Relaxed surfaces of Hf2RuAl3 (P63/mmc)

Miller indices refer to the conventional cell with roughly a = 5.2 Å, c = 8.4 Å. A slab's termination, or an adsorbate's site, needn't be the most stable one. Unless it was free, the lattice is the bulk crystal's, which may come from another functional.

A (10-10) slab (18 Al, 12 Hf and 6 Ru atoms), relaxed in PBEsol:
36
Lattice="5.2138 0 0 0 8.3933 0 0 0 27.0439" pbc="T T F"
Al 2.607 6.295 7.375
Hf 0 4.75 7.681
Hf 0 7.84 7.681
Al 1.274 2.098 8.199
Al 3.94 2.098 8.199
Ru 2.607 0.015 8.996
Ru 2.607 4.181 8.996
Al 1.313 6.295 9.742
Al 3.901 6.295 9.742
Hf 0 0.499 10.526
Al 2.607 2.098 10.488
Hf 0 3.698 10.526
Hf 2.607 4.674 12.012
Al 0 6.295 12.015
Hf 2.607 7.916 12.012
Al 1.306 2.098 12.766
Al 3.908 2.098 12.766
Ru 0 0 13.522
Ru 0 4.197 13.522
Al 1.306 6.295 14.278
Al 3.908 6.295 14.278
Hf 2.607 0.477 15.032
Al 0 2.098 15.029
Hf 2.607 3.72 15.032
Hf 0 4.695 16.517
Hf 0 7.895 16.517
Al 2.607 6.295 16.556
Al 1.313 2.098 17.302
Al 3.901 2.098 17.302
Ru 2.607 4.212 18.048
Ru 2.607 8.378 18.048
Al 1.274 6.295 18.844
Al 3.94 6.295 18.844
Hf 0 0.553 19.363
Hf 0 3.643 19.363
Al 2.607 2.098 19.669

A (20-21) slab (30 Al, 20 Hf and 10 Ru atoms), relaxed in PBEsol with the first 20 atoms held:
60
Lattice="5.2138 0 0 2.6069 17.3833 0 0 0 25.4163" pbc="T T F"
Ru 5.214 16.21 10.77
Al 2.607 5.297 10.95
Hf 2.607 11.317 11.012
Al 3.909 13.988 10.953
Al 6.519 13.988 10.953
Hf 5.214 6.873 11.376
Ru 2.607 2.88 11.86
Hf 2.607 16.27 12.345
Hf 5.214 11.826 12.708
Al 2.607 0.462 12.77
Al 3.912 9.154 12.768
Al 6.516 9.154 12.768
Ru 2.607 6.932 12.95
Al 1.302 4.71 13.133
Al 3.912 4.71 13.133
Al 2.607 13.403 13.131
Hf 5.214 2.039 13.193
Hf 5.214 14.978 13.556
Ru 2.607 10.985 14.04
Hf 5.214 6.992 14.525
Al 5.214 1.316 8.14
Ru 5.214 3.772 8.066
Hf 5.214 17.309 8.319
Al 3.895 10.3 8.423
Al 6.533 10.3 8.423
Hf 2.607 12.978 8.523
Al 5.214 14.518 8.569
Al 1.282 5.886 8.653
Al 3.931 5.886 8.653
Hf 2.607 3.18 8.844
Ru 5.214 8.047 8.989
Hf 2.607 16.103 9.264
Ru 5.214 12.18 9.67
Hf 2.607 8.158 10.062
Hf 5.214 3.772 10.536
Al 1.289 1.059 10.585
Al 3.925 1.059 10.585
Al 5.214 9.845 10.638
Hf 2.607 2.559 14.836
Al 2.607 8.562 14.965
Al 3.901 17.246 14.995
Al 6.527 17.246 14.995
Ru 2.607 15.042 15.129
Al 5.214 4.032 15.27
Al 3.934 12.808 15.289
Al 6.493 12.808 15.289
Hf 5.214 10.106 15.386
Hf 2.607 5.706 15.843
Ru 5.214 1.685 16.247
Hf 5.214 15.139 16.652
Ru 5.214 5.868 16.92
Hf 2.607 10.753 16.897
Al 1.292 8.062 17.195
Al 3.921 8.062 17.195
Hf 2.607 0.895 17.374
Al 2.607 16.687 17.375
Al 1.317 3.573 17.48
Al 3.896 3.573 17.48
Al 5.214 12.265 17.59
Hf 2.607 13.854 17.582

A (11-20) slab (24 Al, 16 Hf and 8 Ru atoms), relaxed in PBEsol:
48
Lattice="8.3933 0 0 0 9.0306 0 0 0 25.4303" pbc="T T F"
Al 2.098 3.607 7.625
Al 6.295 5.423 7.625
Al 6.295 3.023 8.73
Al 2.098 6.007 8.73
Hf 0.514 1.646 8.95
Hf 3.682 1.646 8.95
Ru 0 4.515 8.936
Ru 4.197 4.515 8.936
Hf 4.711 7.384 8.95
Hf 7.879 7.384 8.95
Al 6.295 0.694 9.887
Al 2.098 8.337 9.887
Al 2.098 3.804 10.207
Al 6.295 5.227 10.207
Ru 0 0 11.334
Ru 4.197 0 11.334
Al 2.098 1.51 11.413
Hf 4.684 3.021 11.441
Hf 7.906 3.021 11.441
Hf 0.487 6.01 11.441
Hf 3.71 6.01 11.441
Al 6.295 7.521 11.413
Al 6.295 0.777 12.614
Al 2.098 8.254 12.614
Al 2.098 3.739 12.816
Al 6.295 5.292 12.816
Hf 0.487 1.494 13.99
Hf 3.71 1.494 13.99
Al 6.295 3.006 14.017
Al 2.098 6.025 14.017
Hf 4.684 7.536 13.99
Hf 7.906 7.536 13.99
Ru 0 4.515 14.096
Ru 4.197 4.515 14.096
Al 6.295 0.711 15.223
Al 2.098 8.319 15.223
Al 2.098 3.822 15.543
Al 6.295 5.209 15.543
Ru 0 0 16.494
Ru 4.197 0 16.494
Hf 4.711 2.869 16.481
Hf 7.879 2.869 16.481
Hf 0.514 6.162 16.481
Hf 3.682 6.162 16.481
Al 2.098 1.492 16.7
Al 6.295 7.539 16.7
Al 6.295 0.908 17.805
Al 2.098 8.123 17.805

A (21-30) slab (42 Al, 28 Hf and 14 Ru atoms), relaxed in PBEsol:
84
Lattice="8.3933 0 0 0 13.7944 0 0 0 28.087" pbc="T T F"
Al 6.295 10.665 7.626
Al 2.098 8.806 7.91
Al 2.098 11.388 8.569
Hf 4.755 12.891 8.596
Hf 7.835 12.891 8.596
Al 6.295 1.544 9.09
Al 6.295 8.426 9.106
Ru -0.001 9.915 9.081
Ru 4.197 9.915 9.081
Al 2.098 13.781 9.472
Hf 0.514 7.095 9.572
Hf 3.683 7.095 9.572
Al 6.295 10.883 10.143
Hf 4.711 3.797 10.192
Hf 7.879 3.797 10.192
Al 2.098 2.471 10.344
Al 2.098 9.436 10.401
Ru 0.017 0.995 10.65
Ru 4.18 0.995 10.65
Al 6.295 6.317 10.689
Al 2.098 4.968 10.953
Al 6.295 13.348 10.979
Hf 0.495 11.827 11.233
Hf 3.701 11.827 11.233
Al 6.295 1.966 11.801
Hf 4.684 8.886 11.759
Hf 7.906 8.886 11.759
Al 2.098 7.388 12.028
Al 2.098 0.518 12.093
Ru 4.199 5.883 12.248
Ru 8.391 5.883 12.248
Al 6.295 4.43 12.601
Al 6.295 11.366 12.658
Hf 0.488 2.97 12.936
Hf 3.709 2.97 12.936
Al 2.098 9.849 12.921
Al 6.295 6.896 13.378
Hf 4.68 0.03 13.516
Hf 7.91 0.03 13.516
Al 2.098 5.392 13.682
Al 2.098 12.334 13.785
Ru 0 10.838 14.044
Ru 4.197 10.838 14.044
Al 6.295 9.343 14.302
Al 6.295 2.491 14.405
Hf 0.483 7.853 14.571
Hf 3.713 7.853 14.571
Al 2.098 0.987 14.709
Hf 4.685 4.912 15.151
Hf 7.905 4.912 15.151
Al 6.295 11.828 15.166
Al 2.098 10.311 15.429
Al 2.098 3.453 15.486
Ru 0.002 1.999 15.839
Ru 4.194 1.999 15.839
Al 6.295 7.365 15.994
Al 6.295 0.494 16.059
Al 2.098 5.916 16.286
Hf 0.487 12.791 16.328
Hf 3.71 12.791 16.328
Hf 4.692 9.85 16.854
Hf 7.898 9.85 16.854
Al 6.295 2.914 17.134
Al 2.098 8.329 17.108
Al 2.098 1.565 17.398
Ru 4.213 6.887 17.437
Ru 8.377 6.887 17.437
Al 6.295 5.412 17.743
Al 6.295 12.241 17.686
Hf 0.515 4.086 17.895
Hf 3.682 4.086 17.895
Al 2.098 10.794 17.944
Hf 4.71 0.788 18.515
Hf 7.879 0.788 18.515
Al 6.295 7.896 18.615
Al 2.098 6.338 18.997
Ru 0.001 11.762 19.006
Ru 4.196 11.762 19.006
Al 2.098 13.251 18.981
Hf 0.558 8.786 19.491
Hf 3.639 8.786 19.491
Al 6.295 10.289 19.518
Al 6.295 12.871 20.177
Al 2.098 11.012 20.461

A (20-21) slab (60 Al, 40 Hf and 20 Ru atoms), relaxed in PBEsol:
120
Lattice="5.2138 0 0 0 34.7665 0 0 0 25.9008" pbc="T T F"
Ru 0 3.746 7.993
Al 0 1.275 8.09
Hf 0 17.422 8.326
Al 2.607 19.005 8.331
Hf 2.607 34.621 8.287
Al 1.321 10.34 8.397
Al 3.893 10.34 8.397
Hf 2.607 13.02 8.49
Al 0 14.597 8.512
Al 1.287 27.638 8.498
Al 3.927 27.638 8.498
Al 1.278 5.893 8.551
Al 3.936 5.893 8.551
Hf 0 30.277 8.579
Al 2.607 31.836 8.565
Al 1.312 23.185 8.743
Al 3.902 23.185 8.743
Hf 2.607 3.156 8.781
Ru 0 8.076 8.921
Hf 0 20.499 9.025
Ru 2.607 25.373 9.021
Hf 2.607 16.138 9.248
Hf 0 33.442 9.243
Ru 0 12.216 9.623
Ru 2.607 29.513 9.724
Hf 2.607 8.182 9.999
Hf 0 25.528 10.132
Al 1.289 1.023 10.53
Al 3.925 1.023 10.53
Hf 0 3.773 10.456
Hf 2.607 21.143 10.541
Al 0 9.874 10.605
Al 1.327 18.444 10.631
Al 3.886 18.444 10.631
Al 2.607 27.182 10.721
Al 2.607 5.321 10.825
Ru 0 16.216 10.777
Ru 2.607 33.544 10.776
Al 1.293 14.024 10.887
Al 3.92 14.024 10.887
Al 1.312 31.346 10.946
Al 3.902 31.346 10.946
Hf 2.607 11.344 11.011
Al 0 22.692 10.978
Hf 0 28.658 11.151
Hf 0 6.903 11.262
Hf 2.607 24.234 11.364
Ru 2.607 2.874 11.751
Ru 0 20.246 11.887
Hf 0 33.645 12.336
Hf 2.607 16.277 12.351
Al 2.607 0.462 12.723
Hf 0 11.855 12.688
Ru 2.607 6.97 12.822
Al 1.303 9.182 12.755
Al 3.911 9.182 12.755
Al 0 17.829 12.798
Hf 2.607 29.202 12.794
Al 1.289 26.507 12.866
Al 3.924 26.507 12.866
Al 1.317 4.741 13.035
Al 3.896 4.741 13.035
Hf 0 2.046 13.107
Al 2.607 13.419 13.103
Al 1.304 22.066 13.145
Al 3.91 22.066 13.145
Ru 0 24.278 13.079
Hf 2.607 19.393 13.212
Al 0 30.786 13.178
Hf 0 14.971 13.55
Hf 2.607 32.37 13.565
Ru 2.607 11.002 14.014
Ru 0 28.374 14.15
Hf 0 7.014 14.537
Hf 2.607 24.345 14.638
Hf 2.607 2.59 14.75
Al 2.607 8.556 14.923
Hf 0 19.904 14.89
Al 1.313 17.224 15.014
Al 3.9 17.224 15.014
Al 1.295 34.669 14.955
Al 3.919 34.669 14.955
Ru 2.607 15.032 15.124
Al 0 25.927 15.076
Ru 0 32.471 15.125
Al 0 4.066 15.18
Al 1.28 12.804 15.269
Al 3.934 12.804 15.269
Al 2.607 21.374 15.295
Hf 0 10.105 15.36
Hf 2.607 27.475 15.445
Al 1.318 30.225 15.37
Al 3.895 30.225 15.37
Hf 2.607 5.72 15.768
Hf 0 23.066 15.902
Ru 0 1.735 16.177
Ru 2.607 19.032 16.278
Hf 0 15.11 16.653
Hf 2.607 32.572 16.658
Ru 0 5.875 16.88
Hf 2.607 10.749 16.876
Ru 2.607 23.172 16.98
Hf 0 28.092 17.12
Al 1.295 8.063 17.158
Al 3.919 8.063 17.158
Hf 2.607 0.971 17.321
Al 1.329 25.355 17.35
Al 3.885 25.355 17.35
Al 0 34.178 17.336
Al 1.32 3.61 17.403
Al 3.894 3.61 17.403
Al 2.607 16.651 17.389
Hf 0 18.228 17.41
Al 1.286 20.908 17.503
Al 3.928 20.908 17.503
Al 0 12.243 17.57
Hf 2.607 13.826 17.575
Hf 0 31.394 17.614
Al 2.607 29.973 17.81
Ru 2.607 27.502 17.908
